Relaxed crystal structures

CuAlSe2 (I-42d), relaxed in HSE06:
{"group": "I-42d", "cell": {"a": 5.635, "c": 11.051}, "sites": [["Cu", "4a", 0, 0, 0], ["Al", "4b", 0, 0, 0.5], ["Se", "8d", 0.2568, 0.25, 0.125]]}

CuAlGeSe4 (I-4), relaxed in HSE06:
{"group": "I-4", "cell": {"a": 5.655, "c": 10.548}, "sites": [["Cu", "2a", 0, 0, 0], ["Al", "2b", 0, 0, 0.5], ["Ge", "2c", 0, 0.5, 0.25], ["Se", "8g", 0.2548, 0.2515, 0.1304]]}

CuAlSiSe4 (I-4), relaxed in HSE06:
{"group": "I-4", "cell": {"a": 5.675, "c": 10.236}, "sites": [["Cu", "2a", 0, 0, 0], ["Al", "2b", 0, 0, 0.5], ["Si", "2c", 0, 0.5, 0.25], ["Se", "8g", 0.2463, 0.2603, 0.1337]]}

CuAlSiSe4 (I-4), relaxed in HSE06:
{"group": "I-4", "cell": {"a": 5.508, "c": 10.582}, "sites": [["Cu", "2a", 0, 0, 0], ["Si", "2b", 0, 0, 0.5], ["Al", "2c", 0, 0.5, 0.25], ["Se", "8g", 0.2743, 0.2529, 0.1285]]}

CuAlSiSe4 (I-4), relaxed in HSE06:
{"group": "I-4", "cell": {"a": 5.294, "c": 11.454}, "sites": [["Al", "2a", 0, 0, 0], ["Si", "2b", 0, 0, 0.5], ["Cu", "2c", 0, 0.5, 0.25], ["Se", "8g", 0.2744, 0.2472, 0.1252]]}

Cu2SiSe3 (Cc), relaxed in HSE06:
{"group": "Cc", "cell": {"a": 6.708, "b": 11.852, "c": 6.67, "beta": 107.47}, "sites": [["Si", "4a", 0, 0.0835, 0], ["Cu", "4a", 0.034, 0.4116, 0.0244], ["Cu", "4a", 0.0184, 0.7551, 0.022], ["Se", "4a", 0.1372, 0.0759, 0.3741], ["Se", "4a", 0.1495, 0.4154, 0.4053], ["Se", "4a", 0.1397, 0.762, 0.3996]]}

Li5CuSe3 (Imm2), relaxed in HSE06:
{"group": "Imm2", "cell": {"a": 4.186, "b": 12.568, "c": 5.918}, "sites": [["Cu", "2b", 0, 0.5, 0.75], ["Li", "2b", 0, 0.5, 0.2484], ["Li", "4d", 0, 0.1616, 0.2542], ["Li", "4d", 0, 0.1677, 0.7515], ["Se", "2a", 0, 0, 0.0039], ["Se", "4d", 0, 0.3345, 1.0004]]}

Li4CuAlSe4 (I-42m), relaxed in HSE06:
{"group": "I-42m", "cell": {"a": 5.78, "c": 11.601}, "sites": [["Al", "2a", 0, 0, 0], ["Cu", "2b", 0, 0, 0.5], ["Li", "4d", 0, 0.5, 0.25], ["Li", "4e", 0, 0, 0.2626], ["Se", "8i", 0.238, 0.238, 0.1207]]}

Li5CuSe3 (P3m1), relaxed in HSE06:
{"group": "P3m1", "cell": {"a": 4.187, "c": 10.246}, "sites": [["Se", "1a", 0, 0, 0], ["Se", "1c", "2/3", "1/3", 0.329], ["Se", "1b", "1/3", "2/3", 0.6633], ["Cu", "1a", 0, 0, 0.2476], ["Li", "1a", 0, 0, 0.7467], ["Li", "1c", "2/3", "1/3", 0.5807], ["Li", "1c", "2/3", "1/3", 0.085], ["Li", "1b", "1/3", "2/3", 0.9168], ["Li", "1b", "1/3", "2/3", 0.4088]]}

LiCuAl2Se4 (I-4), relaxed in HSE06:
{"group": "I-4", "cell": {"a": 5.721, "c": 10.972}, "sites": [["Cu", "2a", 0, 0, 0], ["Al", "2b", 0, 0, 0.5], ["Al", "2c", 0, 0.5, 0.25], ["Li", "2d", 0, 0.5, 0.75], ["Se", "8g", 0.2462, 0.2637, 0.1233]]}

CuMg2AlSe4 (I-42m), relaxed in HSE06:
{"group": "I-42m", "cell": {"a": 5.795, "c": 11.499}, "sites": [["Cu", "2a", 0, 0, 0], ["Al", "2b", 0, 0, 0.5], ["Mg", "4d", 0, 0.5, 0.25], ["Se", "8i", 0.2564, 0.2564, 0.1162]]}

Li3CuMg2Se4 (I-42m), relaxed in HSE06:
{"group": "I-42m", "cell": {"a": 5.783, "c": 12.382}, "sites": [["Cu", "2a", 0, 0, 0], ["Li", "2b", 0, 0, 0.5], ["Li", "4c", 0, 0.5, 0], ["Mg", "4d", 0, 0.5, 0.25], ["Se", "8i", 0.247, 0.247, 0.121]]}

Li3CuSiSe4 (P-43m), relaxed in HSE06:
{"group": "P-43m", "cell": {"a": 5.637}, "sites": [["Si", "1a", 0, 0, 0], ["Cu", "1b", 0.5, 0.5, 0.5], ["Li", "3c", 0, 0.5, 0.5], ["Se", "4e", 0.236, 0.236, 0.236]]}
